Relaxed crystal structures

Cd2GeO4 (Pnma), relaxed in r2SCAN:
{"group": "Pnma", "cell": {"a": 11.179, "b": 6.597, "c": 5.22}, "sites": [["Cd", "4a", 0, 0, 0], ["Cd", "4c", 0.2197, 0.25, 0.4883], ["Ge", "4c", 0.4017, 0.25, 0.933], ["O", "4c", 0.0471, 0.25, 0.7105], ["O", "4c", 0.4038, 0.25, 0.2668], ["O", "8d", 0.1652, 0.539, 0.2801]]}
